Relaxed structures from a DFT study of the Σ5 (001) twist grain boundary in CsCl-type NiAl

They can include metastable forms and reference structures, such as a clean host or a free molecule. Learned potentials proposed many of the starting structures, and made any amorphous part.

One form of the boundary (112 Al and 112 Ni atoms), relaxed in r2SCAN:
224
Lattice="4.528 -4.528 0.0035 9.056 9.056 -0.0087 -2.5988 -4.7487 32.6328" pbc="T T T"
Ni 2.264 -2.264 0
Ni 5.88 -0.491 0.002
Ni 9.519 1.357 0.006
Ni 6.792 2.264 0
Ni 10.42 4.075 0.014
Ni 7.701 4.991 -0.006
Ni 8.605 7.701 -0.003
Al 6.787 -2.277 1.436
Al 4.082 -1.365 1.421
Al 1.34 -0.446 1.425
Al 7.7 0.458 1.436
Al 4.976 1.357 1.428
Al 11.328 2.263 1.443
Al 8.62 3.166 1.421
Al 5.874 4.081 1.417
Al 12.228 4.981 1.449
Al 9.511 5.889 1.444
Ni 2.276 -2.231 2.828
Ni 3.154 0.424 2.848
Ni 6.808 2.296 2.822
Ni 7.691 4.956 2.839
Ni 4.973 -3.169 2.913
Ni 5.883 -0.469 2.855
Ni 9.522 1.365 2.903
Ni 4.06 3.173 2.856
Ni 10.419 4.055 2.878
Ni 8.593 7.702 2.895
Al 4.983 1.368 4.245
Al 3.098 -4.02 4.344
Al 6.85 -2.31 4.332
Al 4.013 -1.327 4.324
Al 1.404 -0.48 4.308
Al 7.64 0.49 4.295
Al 8.538 3.197 4.314
Al 5.921 4.034 4.28
Al 9.528 5.893 4.286
Al 11.406 2.174 4.376
Ni 4.971 -3.164 5.628
Ni 5.867 -0.545 5.608
Ni 9.47 1.323 5.622
Ni 10.387 3.907 5.648
Ni 4.11 3.3 5.667
Ni 8.637 7.865 5.697
Ni 3.538 0.801 6.068
Ni 6.47 1.916 6.063
Ni 1.916 -2.652 6.173
Ni 8.2 5.337 6.193
Al 1.613 -0.337 7.009
Al 8.425 3.037 7.003
Al 6.119 4.159 6.976
Al 3.965 -1.356 7.056
Al 6.511 -2.2 7.329
Al 11.004 2.19 7.377
Al 7.968 0.396 7.462
Al 3.664 -3.96 7.555
Al 4.586 2.236 7.833
Al 10.146 4.714 7.927
Al 9.014 6.976 7.9
Ni 5.633 0.102 7.982
Ni 2.241 -2.285 8.691
Ni 3.212 0.461 8.734
Ni 6.817 2.283 8.662
Ni 7.815 4.954 8.724
Ni 4.758 -1.998 9.212
Ni 9.295 2.668 9.218
Ni 5.323 4.395 9.219
Ni 7.373 -1.151 9.29
Ni 0.789 -0.16 9.284
Ni 11.821 3.489 9.296
Al 5.468 -0.065 10.431
Al 8.105 0.873 10.463
Al 3.591 -3.659 10.551
Al 6.461 -2.933 10.588
Al 0.091 -1.999 10.6
Al 2.793 -1.02 10.621
Al 10.966 1.614 10.556
Al 4.648 2.533 10.562
Al 7.302 3.521 10.616
Al 9.983 4.443 10.63
Ni 4.618 -1.93 12.001
Ni 7.301 -1.008 11.962
Ni 0.95 -0.13 12.032
Ni 3.756 0.773 12.037
Ni 6.37 1.663 12.032
Ni 9.101 2.57 12.01
Ni 11.83 3.5 11.999
Ni 5.461 4.413 12.005
Ni 1.837 -2.852 12.073
Ni 8.226 5.325 12.064
Al 3.682 -3.739 13.444
Al 6.42 -2.842 13.43
Al 2.787 -1.03 13.447
Al 5.51 -0.142 13.45
Al 8.197 0.78 13.439
Al 10.916 1.686 13.447
Al 4.579 2.605 13.447
Al 7.289 3.497 13.445
Al 0.049 -1.926 13.476
Al 10.015 4.383 13.472
Ni 2.773 -5.557 14.88
Ni 1.874 -2.839 14.884
Ni 4.602 -1.938 14.874
Ni 7.306 -1.032 14.871
Ni 0.971 -0.115 14.863
Ni 3.691 0.779 14.868
Ni 6.388 1.69 14.875
Ni 9.102 2.585 14.888
Ni 5.478 4.404 14.873
Ni 8.198 5.303 14.885
Al 3.692 -3.746 16.312
Al 6.404 -2.842 16.31
Al 0.063 -1.932 16.315
Al 2.783 -1.026 16.31
Al 5.491 -0.124 16.314
Al 8.199 0.777 16.318
Al 10.919 1.684 16.313
Al 4.578 2.593 16.319
Al 7.29 3.497 16.317
Al 10.019 4.404 16.306
Ni 2.784 -5.552 17.744
Ni 1.879 -2.834 17.741
Ni 9.108 2.59 17.745
Ni 8.209 5.309 17.749
Ni 5.504 -4.653 17.756
Ni 4.594 -1.939 17.753
Ni 7.291 -1.027 17.76
Ni 10.011 -0.134 17.765
Ni 3.676 0.783 17.758
Ni 6.38 1.689 17.755
Al 0.967 -4.632 19.156
Al 3.693 -3.745 19.183
Al 6.403 -2.854 19.182
Al 0.066 -1.935 19.181
Al 2.785 -1.029 19.19
Al 5.471 -0.107 19.179
Al 8.195 0.781 19.182
Al 10.933 1.677 19.153
Al 4.562 2.593 19.198
Al 7.3 3.491 19.184
Ni 2.756 -5.574 20.565
Ni 5.521 -4.662 20.624
Ni -0.848 -3.748 20.63
Ni 1.881 -2.819 20.618
Ni 4.612 -1.912 20.597
Ni 7.226 -1.021 20.592
Ni 10.032 -0.119 20.596
Ni 6.364 1.681 20.627
Ni 9.145 2.603 20.555
Ni 3.681 0.759 20.667
Al 0.999 -4.691 21.999
Al 3.68 -3.77 22.013
Al 8.188 0.771 22.008
Al 10.891 1.75 22.029
Al 4.52 2.684 22.04
Al 6.334 -2.782 22.067
Al 0.016 -1.862 22.072
Al 7.391 3.41 22.077
Al 2.877 -1.121 22.165
Al 5.514 -0.184 22.197
Ni -0.839 -3.738 23.333
Ni 10.193 -0.089 23.345
Ni 3.609 0.902 23.339
Ni 5.659 -4.643 23.41
Ni 1.687 -2.917 23.41
Ni 6.224 1.749 23.416
Ni 3.167 -5.203 23.905
Ni 7.77 -0.71 23.894
Ni 8.741 2.036 23.938
Ni 4.165 -2.532 23.966
Ni 5.349 -0.351 24.646
Al 1.968 -7.225 24.729
Al 0.836 -4.963 24.702
Al 6.396 -2.484 24.795
Al 7.318 3.711 25.074
Al 3.014 -0.645 25.166
Al -0.022 -2.439 25.251
Al 4.471 1.951 25.3
Al 2.557 -3.285 25.625
Al 9.369 0.089 25.62
Al 7.017 1.107 25.573
Al 4.863 -4.408 25.653
Ni 2.782 -5.586 26.435
Ni 9.066 2.403 26.456
Ni 4.512 -2.165 26.566
Ni 7.444 -1.049 26.561
Ni 2.345 -8.114 26.932
Ni 0.595 -4.156 26.981
Ni 6.872 -3.549 26.961
Ni 1.512 -1.572 27.006
Ni 5.115 0.296 27.021
Ni 6.011 2.915 27.001
Al 1.454 -6.142 28.343
Al 5.061 -4.283 28.349
Al 2.444 -3.446 28.314
Al -0.424 -2.423 28.253
Al 3.342 -0.739 28.333
Al 9.578 0.231 28.32
Al 6.969 1.078 28.304
Al 4.132 2.061 28.296
Al 7.884 3.771 28.285
Al 5.999 -1.616 28.384
Ni 2.389 -7.951 29.734
Ni 1.46 -1.614 29.726
Ni 6.009 2.92 29.716
Ni 3.291 -5.205 29.789
Ni 0.563 -4.304 29.751
Ni 6.922 -3.422 29.772
Ni 4.174 -2.545 29.807
Ni 7.828 -0.673 29.78
Ni 5.099 0.22 29.773
Ni 8.706 1.983 29.8
Al 1.471 -6.137 31.185
Al -1.246 -5.23 31.18
Al 5.108 -4.329 31.212
Al 2.362 -3.415 31.208
Al -0.347 -2.512 31.185
Al 6.006 -1.606 31.201
Al 3.282 -0.707 31.192
Al 9.642 0.197 31.203
Al 6.9 1.116 31.207
Al 4.195 2.028 31.192
Ni 2.377 -7.95 32.631
Ni 0.561 -4.324 32.615
Ni 1.463 -1.606 32.622

One form of the boundary (112 Al and 112 Ni atoms), relaxed in r2SCAN:
224
Lattice="4.528 -4.528 -0.0008 9.056 9.056 -0.0033 -1.1722 -4.6247 32.6228" pbc="T T T"
Ni 4.983 -3.167 0.014
Ni 2.264 -2.264 0
Ni 3.166 0.458 0.001
Ni 9.514 1.359 0.015
Ni 6.792 2.264 0
Ni 10.409 4.067 -0.002
Ni 7.699 4.983 0.012
Al 6.797 -2.261 1.441
Al 4.075 -1.353 1.439
Al 1.365 -0.434 1.42
Al 7.694 0.444 1.435
Al 4.978 1.345 1.423
Al 11.33 2.266 1.439
Al 8.598 3.171 1.443
Al 5.891 4.082 1.421
Al 12.222 4.978 1.435
Al 9.505 5.873 1.421
Ni 2.239 -2.241 2.824
Ni 6.766 2.266 2.834
Ni 4.106 3.149 2.846
Ni 8.637 7.687 2.838
Ni 4.978 -3.154 2.865
Ni 5.865 -0.453 2.887
Ni 3.188 0.442 2.905
Ni 9.523 1.362 2.859
Ni 10.409 4.067 2.871
Ni 7.697 4.983 2.907
Al 6.831 -2.217 4.296
Al 1.331 -0.487 4.299
Al 7.714 0.441 4.258
Al 5.016 1.423 4.34
Al 11.378 2.338 4.34
Al 8.551 3.094 4.327
Al 5.859 4.02 4.291
Al 12.23 4.984 4.27
Al 9.548 5.935 4.292
Al 4.002 -1.426 4.378
Ni 5.804 -0.444 5.62
Ni 3.168 0.507 5.644
Ni 7.681 4.977 5.607
Ni 5.143 -3.197 5.683
Ni 9.649 1.315 5.665
Ni 10.263 4.103 5.653
Ni 8.286 -1.103 6.037
Ni 7.131 1.88 6.074
Ni 2.638 -2.763 6.206
Ni 12.752 3.573 6.165
Al 1.525 -0.696 7.007
Al 5.959 3.825 6.987
Al 9.393 6.094 6.982
Al 4.97 1.448 7.066
Al 4.15 -1.079 7.333
Al 8.555 3.464 7.347
Al 6.82 -2.564 7.513
Al 11.328 1.816 7.482
Al 8.581 0.853 7.819
Al 4.265 -3.612 7.895
Al 11.044 4.369 7.943
Ni 6.459 -0.213 7.984
Ni 4.121 3.154 8.646
Ni 6.786 2.216 8.728
Ni 13.086 3.169 8.677
Ni 2.28 -2.381 8.758
Ni 4.352 0.66 9.216
Ni 6.19 4.66 9.233
Ni 8.983 5.213 9.196
Ni 5.208 -1.911 9.327
Ni 1.653 0.105 9.274
Ni 9.788 2.651 9.259
Al 6.279 -0.014 10.444
Al 7.202 -2.662 10.493
Al 11.732 1.853 10.51
Al 4.315 -3.729 10.594
Al 0.786 -1.87 10.622
Al 3.4 -1.018 10.597
Al 8.865 0.812 10.551
Al 5.315 2.658 10.608
Al 7.944 3.534 10.555
Al 10.748 4.497 10.626
Ni 5.325 -1.851 11.979
Ni 8.001 -0.919 12.038
Ni 1.677 -0.025 12.024
Ni 4.4 0.841 11.99
Ni 7.115 1.714 12.016
Ni 9.821 2.649 11.979
Ni 6.202 4.503 12.002
Ni 8.892 5.384 12.023
Ni 3.47 -5.464 12.071
Ni 2.582 -2.817 12.073
Al 7.124 -2.761 13.428
Al 3.492 -0.96 13.437
Al 6.192 -0.051 13.442
Al 11.627 1.763 13.45
Al 5.299 2.668 13.433
Al 8.004 3.562 13.434
Al 4.407 -3.663 13.463
Al 0.769 -1.861 13.454
Al 8.924 0.86 13.455
Al 10.703 4.464 13.472
Ni 3.487 -5.482 14.887
Ni 2.581 -2.767 14.878
Ni 5.307 -1.858 14.86
Ni 8.016 -0.954 14.868
Ni 1.689 -0.042 14.86
Ni 4.395 0.854 14.872
Ni 7.097 1.761 14.872
Ni 9.812 2.661 14.881
Ni 6.198 4.476 14.869
Ni 8.906 5.377 14.888
Al 4.402 -3.667 16.311
Al 7.111 -2.766 16.309
Al 0.776 -1.857 16.308
Al 3.492 -0.953 16.305
Al 6.202 -0.05 16.311
Al 8.911 0.853 16.317
Al 11.627 1.757 16.314
Al 5.292 2.666 16.313
Al 8.001 3.567 16.311
Al 10.73 4.478 16.308
Ni 3.497 -5.477 17.734
Ni 2.591 -2.761 17.741
Ni 5.306 -1.861 17.75
Ni 8.008 -0.954 17.75
Ni 9.822 2.667 17.744
Ni 8.916 5.382 17.735
Ni 6.205 -4.576 17.753
Ni 10.715 -0.058 17.762
Ni 4.387 0.854 17.754
Ni 7.096 1.758 17.762
Al 1.7 -4.564 19.15
Al 4.399 -3.662 19.188
Al 7.104 -2.768 19.189
Al 0.776 -1.863 19.172
Al 3.479 -0.96 19.167
Al 6.211 -0.049 19.18
Al 8.911 0.86 19.185
Al 11.634 1.761 19.168
Al 5.279 2.661 19.194
Al 7.996 3.563 19.159
Ni 9.821 2.717 20.549
Ni 3.511 -5.484 20.599
Ni 6.201 -4.603 20.62
Ni 2.582 -2.749 20.643
Ni 5.288 -1.814 20.606
Ni 8.003 -0.941 20.632
Ni 10.726 -0.075 20.598
Ni 4.402 0.819 20.584
Ni 7.078 1.751 20.643
Ni 8.933 5.364 20.551
Al 1.655 -4.597 21.996
Al 7.088 -2.758 22.014
Al 9.003 0.918 22.025
Al 11.617 1.77 22
Al 8.088 3.629 22.028
Al 4.459 -3.634 22.067
Al 0.671 -1.953 22.112
Al 3.538 -0.912 22.071
Al 5.201 2.562 22.129
Al 6.124 -0.086 22.178
Ni 10.75 -0.205 23.348
Ni 7.195 1.811 23.295
Ni 3.42 -5.313 23.426
Ni 6.213 -4.76 23.389
Ni 2.615 -2.751 23.363
Ni 8.051 -0.76 23.406
Ni -0.683 -3.269 23.945
Ni 5.617 -2.315 23.894
Ni 10.123 2.281 23.864
Ni 8.282 -3.254 23.976
Ni 5.944 0.113 24.638
Al 1.359 -4.469 24.679
Al 8.138 3.512 24.727
Al 3.822 -0.953 24.803
Al 1.075 -1.916 25.14
Al 5.583 2.464 25.109
Al 3.848 -3.564 25.275
Al 8.253 0.979 25.289
Al 3.01 -6.194 25.64
Al 6.444 -3.925 25.635
Al 7.433 -1.548 25.556
Al 10.878 0.596 25.615
Ni 9.765 2.663 26.416
Ni -0.349 -3.673 26.457
Ni 5.272 -1.98 26.548
Ni 4.117 1.003 26.585
Ni 7.26 3.097 26.939
Ni 4.722 -5.077 27.015
Ni 2.14 -4.203 26.969
Ni 2.754 -1.415 26.957
Ni 9.235 -0.607 26.978
Ni 6.599 0.344 27.002
Al 8.401 1.326 28.244
Al 2.855 -6.035 28.33
Al 6.544 -4.12 28.331
Al 3.852 -3.194 28.295
Al 1.025 -2.438 28.282
Al 7.387 -1.523 28.282
Al 11.072 0.387 28.323
Al 5.572 2.117 28.326
Al 0.173 -5.084 28.352
Al 4.689 -0.541 28.364
Ni 4.706 -5.083 29.715
Ni 9.215 -0.542 29.717
Ni 6.538 0.353 29.735
Ni 3.766 -7.787 29.784
Ni 1.994 -4.167 29.751
Ni 8.297 -3.249 29.776
Ni 5.637 -2.366 29.788
Ni 2.88 -1.462 29.763
Ni 10.164 2.141 29.798
Ni 7.425 3.054 29.757
Al 2.898 -5.973 31.201
Al 0.181 -5.077 31.187
Al 6.512 -4.181 31.201
Al 3.805 -3.271 31.179
Al 1.073 -2.366 31.183
Al 7.425 -1.445 31.199
Al 4.709 -0.544 31.187
Al 11.038 0.334 31.202
Al 8.328 1.253 31.183
Al 5.606 2.161 31.181
Ni 4.704 -5.083 32.61
Ni 2.889 -1.459 32.607
Ni 7.42 3.067 32.608

One form of the boundary (50 Al and 50 Ni atoms), relaxed in r2SCAN:
100
Lattice="4.528 -4.528 0.0008 4.528 4.528 -0.0008 0 -4.245 29.4069" pbc="T T T"
Al 5.438 -1.806 0.002
Al 2.719 -0.899 -0.003
Al 0 0 0
Al 6.337 0.894 0.002
Al 3.618 1.801 -0.003
Ni 3.626 -2.717 1.413
Ni 1.819 0.916 1.443
Ni 5.427 2.713 1.42
Ni 7.243 -0.91 1.451
Ni 4.525 0 1.452
Al 4.543 -4.51 2.849
Al 2.713 -0.912 2.843
Al 5.452 -1.806 2.888
Al 6.316 0.888 2.858
Al 3.614 1.813 2.883
Ni 3.598 -2.724 4.231
Ni 5.462 2.754 4.25
Ni 7.372 -0.865 4.319
Ni 4.403 -0.011 4.32
Ni 1.796 0.838 4.335
Al 5.46 -1.796 5.631
Al 6.287 0.837 5.611
Al 3.728 1.969 5.768
Al 4.412 -4.384 6.025
Al 2.69 -1.177 5.954
Ni 1.989 0.874 6.912
Ni 4.459 0.14 7.019
Ni 7.045 -1.062 7.352
Ni 4.459 -2.265 7.684
Ni 1.989 -2.999 7.792
Al 2.69 -0.948 8.75
Al 4.412 2.259 8.678
Al 3.728 -4.094 8.935
Al 6.287 -2.962 9.092
Al 5.46 -0.329 9.072
Ni 1.796 -2.963 10.368
Ni 4.403 -2.114 10.383
Ni 7.372 -1.26 10.384
Ni 5.462 -4.879 10.454
Ni 3.598 0.599 10.472
Al 3.614 -3.938 11.82
Al 6.316 -3.013 11.846
Al 5.452 -0.319 11.815
Al 2.713 -1.213 11.86
Al 4.543 2.385 11.854
Ni 5.427 -4.838 13.283
Ni 1.819 -3.041 13.26
Ni 4.525 -2.125 13.251
Ni 7.243 -1.215 13.252
Ni 3.626 0.592 13.29
Al 3.618 -3.931 14.705
Al 6.337 -3.019 14.701
Al 2.719 -1.231 14.705
Al 5.438 -0.319 14.701
Al 4.528 2.403 14.702
Ni 5.43 -4.842 16.116
Ni 7.237 -1.209 16.147
Ni 3.629 0.588 16.123
Ni 1.813 -3.035 16.154
Ni 4.531 -2.125 16.155
Al 6.343 -3.037 17.546
Al 4.513 -6.635 17.552
Al 3.604 -3.931 17.591
Al 2.74 -1.237 17.561
Al 5.442 -0.312 17.586
Ni 5.458 -4.849 18.934
Ni 1.684 -2.99 19.022
Ni 4.653 -2.136 19.023
Ni 7.26 -1.287 19.038
Ni 3.594 0.629 18.953
Al 3.596 -3.921 20.334
Al 2.769 -1.288 20.314
Al 5.328 -0.156 20.471
Al 4.644 -6.509 20.728
Al 6.366 -3.302 20.657
Ni 7.067 -1.251 21.615
Ni 4.597 -1.985 21.722
Ni 2.011 -3.187 22.055
Ni 4.597 -4.39 22.387
Ni 7.067 -5.124 22.495
Al 4.644 0.134 23.381
Al 6.366 -3.073 23.453
Al 5.328 -6.219 23.638
Al 2.769 -5.087 23.795
Al 3.596 -2.454 23.775
Ni 7.26 -5.088 25.071
Ni 4.653 -4.239 25.086
Ni 1.684 -3.385 25.087
Ni 3.594 -7.004 25.157
Ni 5.458 -1.526 25.176
Al 5.442 -6.063 26.524
Al 2.74 -5.138 26.549
Al 3.604 -2.444 26.518
Al 6.343 -3.338 26.564
Al 4.513 0.26 26.557
Ni 3.629 -6.963 27.987
Ni 7.237 -5.166 27.963
Ni 4.531 -4.25 27.954
Ni 1.813 -3.34 27.955
Ni 5.43 -1.533 27.993

One form of the boundary (50 Al and 50 Ni atoms), relaxed in r2SCAN:
100
Lattice="4.528 -4.528 0.0021 4.528 4.528 0.0025 2.7461 -0.9349 29.5381" pbc="T T T"
Al 2.264 -2.264 0
Al 5.902 -0.455 0.006
Al 4.069 3.18 0.015
Ni 6.769 -2.27 1.436
Ni 4.079 -1.366 1.385
Ni 1.361 -0.455 1.438
Ni 4.987 1.346 1.434
Ni 7.704 0.48 1.457
Al 3.21 0.406 2.831
Al 4.048 3.163 2.841
Al 4.942 -3.119 2.893
Al 5.869 -0.477 2.866
Al 6.837 2.305 2.895
Ni 6.812 -2.407 4.238
Ni 1.291 -0.424 4.2
Ni 7.673 0.438 4.272
Ni 5.061 1.421 4.279
Al 5.846 -0.57 5.588
Al 3.301 0.327 5.575
Al 3.92 3.098 5.698
Al 5.257 -3.5 6.035
Al 6.505 2.527 5.984
Ni 4.136 -1.62 6.942
Ni 7.57 0.622 6.894
Ni 4.983 0.95 7.271
Ni 6.682 -1.855 7.447
Ni 2.528 0.073 7.788
Ni 4.721 3.52 7.827
Al 5.199 -3.41 8.812
Al 6.6 2.44 8.761
Al 4.573 -0.787 9.068
Al 7.272 -0.126 9.097
Al 3.653 1.783 9.111
Ni 9.176 -0.91 10.447
Ni 2.652 -0.043 10.427
Ni 3.63 -2.723 10.54
Ni 6.283 -1.881 10.466
Ni 5.539 0.947 10.497
Al 5.446 -3.637 11.915
Al 4.538 -0.889 11.895
Al 7.283 -0.047 11.9
Al 3.641 1.793 11.876
Al 6.374 2.71 11.93
Ni 6.368 -1.825 13.329
Ni 9.081 -0.926 13.315
Ni 2.737 -0.004 13.325
Ni 5.448 0.889 13.329
Ni 3.646 -2.73 13.352
Al 5.46 -3.64 14.767
Al 4.551 -0.915 14.768
Al 7.266 -0.019 14.769
Al 3.645 1.797 14.768
Al 6.358 2.706 14.77
Ni 6.369 -1.823 16.208
Ni 9.08 -0.929 16.211
Ni 2.736 -0.007 16.222
Ni 5.449 0.891 16.208
Ni 8.171 1.797 16.185
Al 5.443 -3.644 17.607
Al 4.535 -0.887 17.637
Al 7.28 -0.044 17.642
Al 6.371 2.703 17.622
Al 8.176 -2.726 17.661
Ni 6.278 -1.881 19.04
Ni 8.187 1.789 18.997
Ni 9.166 -0.891 19.11
Ni 2.641 -0.024 19.09
Ni 5.534 0.947 19.07
Al 8.165 -2.717 20.426
Al 4.545 -0.808 20.44
Al 7.244 -0.147 20.469
Al 6.618 2.477 20.724
Al 5.217 -3.374 20.776
Ni 7.096 -4.454 21.709
Ni 9.29 -1.006 21.748
Ni 5.135 0.922 22.09
Ni 6.834 -1.884 22.266
Ni 4.247 -1.555 22.643
Ni 7.682 0.686 22.594
Al 6.56 2.567 23.502
Al 5.313 -3.461 23.553
Al 7.897 -4.032 23.839
Al 5.971 -0.364 23.949
Al 8.517 -1.261 23.961
Ni 6.757 -2.355 25.258
Ni 4.145 -1.372 25.265
Ni 10.526 -0.51 25.337
Ni 5.005 1.474 25.298
Al 4.98 -3.238 26.642
Al 6.876 2.185 26.644
Al 7.769 -4.096 26.695
Al 8.607 -1.34 26.706
Al 5.948 -0.457 26.67
Ni 6.83 -2.28 28.103
Ni 4.113 -1.414 28.08
Ni 10.457 -0.479 28.098
Ni 5.048 1.336 28.1
Ni 7.739 0.432 28.152
Al 7.749 -4.114 29.522
Al 5.916 -0.479 29.531

One form of the boundary (55 Al and 55 Ni atoms), relaxed in r2SCAN:
110
Lattice="4.528 -4.528 -0.001 4.528 4.528 0.001 0.5799 -3.7024 32.2755" pbc="T T T"
Al 4.978 -3.164 0.004
Al 2.264 -2.264 0
Al 5.88 -0.452 -0.002
Al 3.176 0.459 0.003
Ni 6.787 -2.261 1.428
Ni 1.365 -0.458 1.435
Ni 7.699 0.45 1.43
Ni 4.07 -1.353 1.453
Ni 4.981 1.357 1.45
Al 4.989 -3.174 2.866
Al 2.274 -2.28 2.864
Al 5.863 -0.441 2.866
Al 3.163 0.468 2.876
Al 4.082 3.162 2.851
Ni 6.807 -2.185 4.278
Ni 4.056 -1.354 4.296
Ni 1.35 -0.512 4.28
Ni 7.69 0.4 4.258
Ni 4.996 1.394 4.323
Al 5.025 -3.161 5.648
Al 3.13 0.521 5.675
Al 2.386 -2.444 5.799
Al 5.903 -0.476 5.848
Al 8.452 -1.254 5.901
Ni 1.421 -0.64 6.918
Ni 4.922 1.436 6.964
Ni 4.012 -1.171 7.053
Ni 6.566 -2.666 7.457
Ni 3.927 -3.664 7.636
Al 2.06 -2.586 8.726
Al 7.599 -0.99 8.814
Al 3.873 0.736 8.905
Al 5.704 -4.489 9.095
Al 4.858 -1.874 9.079
Ni 3.757 -3.693 10.327
Ni 6.743 -2.685 10.357
Ni 4.868 2.647 10.432
Ni 2.987 -0.956 10.47
Ni 5.712 -0.025 10.453
Al 5.705 -4.538 11.829
Al 4.824 -1.872 11.827
Al 7.55 -0.943 11.837
Al 3.913 0.865 11.843
Al 2.099 -2.755 11.854
Ni 6.627 -2.75 13.25
Ni 3.914 -3.662 13.252
Ni 3.008 -0.941 13.271
Ni 5.725 -0.041 13.28
Ni 4.82 2.682 13.28
Al 5.722 -4.557 14.706
Al 2.107 -2.755 14.708
Al 4.822 -1.856 14.704
Al 7.536 -0.944 14.707
Al 3.904 0.873 14.706
Ni 4.818 -6.376 16.137
Ni 3.01 -0.944 16.118
Ni 5.722 -0.034 16.124
Ni 3.914 -3.662 16.152
Ni 6.626 -2.751 16.158
Al 5.732 -4.569 17.57
Al 2.1 -2.751 17.569
Al 4.814 -1.839 17.572
Al 7.529 -0.94 17.568
Al 3.913 0.861 17.571
Ni 4.816 -6.377 18.996
Ni 3.911 -3.654 18.997
Ni 6.628 -2.754 19.005
Ni 3.009 -0.945 19.027
Ni 5.722 -0.033 19.025
Al 5.722 -4.56 20.433
Al 2.086 -2.753 20.44
Al 4.811 -1.823 20.45
Al 7.537 -0.94 20.422
Al 3.931 0.843 20.447
Ni 4.768 -6.342 21.845
Ni 3.924 -3.67 21.823
Ni 6.649 -2.739 21.806
Ni 2.893 -1.01 21.919
Ni 5.879 -0.003 21.949
Al 4.778 -1.821 23.198
Al 3.932 0.794 23.181
Al 5.763 -4.431 23.371
Al 2.036 -2.706 23.462
Al 7.576 -1.109 23.55
Ni 5.709 -0.031 24.64
Ni 3.07 -1.029 24.819
Ni 5.624 -2.524 25.223
Ni 4.713 -5.131 25.313
Ni 8.215 -3.055 25.359
Al 3.733 -3.22 26.429
Al 1.184 -2.442 26.375
Al 7.25 -1.252 26.477
Al 6.506 -4.216 26.601
Al 4.611 -0.534 26.628
Ni 4.64 -5.089 27.953
Ni 1.946 -4.096 28.018
Ni 8.286 -3.184 27.996
Ni 5.58 -2.341 27.98
Ni 2.829 -1.511 27.998
Al 5.553 -6.857 29.425
Al 6.472 -4.164 29.401
Al 3.773 -3.254 29.411
Al 7.362 -1.416 29.412
Al 4.647 -0.521 29.41
Ni 4.655 -5.052 30.826
Ni 1.937 -4.145 30.846
Ni 8.271 -3.238 30.841
Ni 5.566 -2.343 30.824
Ni 2.848 -1.434 30.849
Al 4.658 -0.531 32.272
